Relaxed structures: Fm-3m Cu(111) on P-3m1 Nd2O2S(0001)

7 cells of Cu(111) on 3 of Nd2O2S(0001), with [2-31] along [1-100]; the film is strained by +2.6% and +2.6% in the plane and −1.8% along its normal. The learned potential PET-MAD placed the film on the substrate, for up to three pairs of terminations. DFT then relaxed up to 6 Å on each side of the interface, with the rest of the substrate held and the rest of the film rigid, and the same atoms of each slab alone.

The interface (Cu42Nd18O18S9), relaxed in r2SCAN+rVV10:
87
Lattice="0 6.8547 0 -5.9364 -3.4274 0 0 0 44.8" pbc="T T F"
O -1.983 -1.145 6.815
O -3.962 2.282 6.815
O -0.005 2.282 6.815
Nd -3.963 -2.288 7.413
Nd -1.984 1.139 7.413
Nd -0.005 4.567 7.413
S -3.961 0.001 9.406
S -0.004 0.001 9.406
S -1.983 3.429 9.406
Nd -1.986 -1.146 11.385
Nd -3.965 2.282 11.385
Nd -0.007 2.282 11.385
O -3.958 -2.285 12.058
O -1.979 1.142 12.058
O 0 4.57 12.058
O -1.979 -1.142 13.815
O -3.958 2.285 13.815
O 0 2.285 13.815
Nd -3.958 -2.285 14.431
Nd -1.979 1.142 14.431
Nd 0 4.57 14.431
S -3.958 0 16.341
S 0 0 16.341
S -1.979 3.427 16.341
Nd -1.979 -1.142 18.25
Nd -3.958 2.285 18.25
Nd 0 2.285 18.25
O -3.958 -2.285 18.866
O -1.979 1.142 18.866
O 0 4.57 18.866
O -1.979 -1.142 20.623
O -3.958 2.285 20.623
O 0 2.285 20.623
Nd -1.976 1.146 21.248
Nd -3.955 4.566 21.248
Nd -0.003 4.57 21.248
S -3.953 0.001 23.175
S -5.931 3.427 23.175
S -1.977 3.427 23.163
Nd -5.91 -1.143 25.096
Nd -1.984 -1.125 25.102
Nd -3.959 2.268 25.107
O -1.937 1.208 25.679
O -3.91 4.511 25.683
O -0.065 4.564 25.672
Cu -1.682 1.899 27.729
Cu -3.382 3.984 27.727
Cu -0.717 4.416 27.71
Cu -5.017 -0.967 28.016
Cu -2.502 -0.475 28.027
Cu -4.189 1.462 28.033
Cu -5.886 3.432 28.002
Cu -0.547 2.945 29.84
Cu -2.178 4.864 29.843
Cu -4.708 -2.465 29.933
Cu -1.353 0.543 29.936
Cu -5.636 1.943 29.937
Cu -3.028 2.493 29.851
Cu -3.897 0.002 29.981
Cu -3.58 -1.48 31.921
Cu -5.32 0.483 31.922
Cu -2.757 1.01 31.923
Cu -0.197 1.486 31.917
Cu -4.449 2.926 31.916
Cu -1.903 3.432 31.906
Cu -1.077 5.888 31.918
Cu -5.014 -0.968 33.935
Cu -2.47 -0.479 33.935
Cu -4.166 1.48 33.935
Cu -1.621 1.97 33.935
Cu -5.862 3.438 33.935
Cu -3.317 3.928 33.935
Cu -0.773 4.418 33.935
Cu -4.723 -2.436 35.935
Cu -3.875 0.012 35.935
Cu -1.331 0.501 35.935
Cu -5.571 1.97 35.935
Cu -3.027 2.46 35.935
Cu -0.483 2.949 35.935
Cu -2.179 4.908 35.935
Cu -3.593 -1.457 37.922
Cu -5.289 0.501 37.922
Cu -2.745 0.991 37.922
Cu -0.201 1.481 37.922
Cu -4.441 2.949 37.922
Cu -1.897 3.439 37.922
Cu -1.049 5.887 37.922

The strained slab of Fm-3m Cu(111) alone (Cu42), relaxed in r2SCAN+rVV10:
42
Lattice="0 6.8547 0 -5.9364 -3.4274 0 0 0 23.04" pbc="T T F"
Cu -5.015 -0.973 6.534
Cu -2.47 -0.484 6.534
Cu -4.167 1.475 6.534
Cu -1.622 1.964 6.534
Cu -5.863 3.433 6.534
Cu -3.318 3.923 6.534
Cu -0.774 4.412 6.534
Cu -4.732 -2.441 8.521
Cu -3.884 0.007 8.521
Cu -1.34 0.496 8.521
Cu -5.581 1.965 8.521
Cu -3.036 2.455 8.521
Cu -0.492 2.945 8.521
Cu -2.188 4.903 8.521
Cu -3.603 -1.46 10.519
Cu -5.299 0.498 10.519
Cu -2.755 0.988 10.519
Cu -0.21 1.478 10.519
Cu -4.451 2.947 10.519
Cu -1.907 3.436 10.519
Cu -1.058 5.884 10.519
Cu -5.017 -0.97 12.518
Cu -2.473 -0.48 12.518
Cu -4.169 1.479 12.518
Cu -1.625 1.968 12.518
Cu -5.865 3.437 12.518
Cu -3.321 3.927 12.518
Cu -0.777 4.416 12.518
Cu -4.727 -2.438 14.518
Cu -3.879 0.01 14.518
Cu -1.334 0.5 14.518
Cu -5.575 1.969 14.518
Cu -3.031 2.458 14.518
Cu -0.486 2.948 14.518
Cu -2.183 4.907 14.518
Cu -3.597 -1.458 16.506
Cu -5.293 0.5 16.506
Cu -2.749 0.99 16.506
Cu -0.205 1.479 16.506
Cu -4.445 2.948 16.506
Cu -1.901 3.438 16.506
Cu -1.053 5.886 16.506
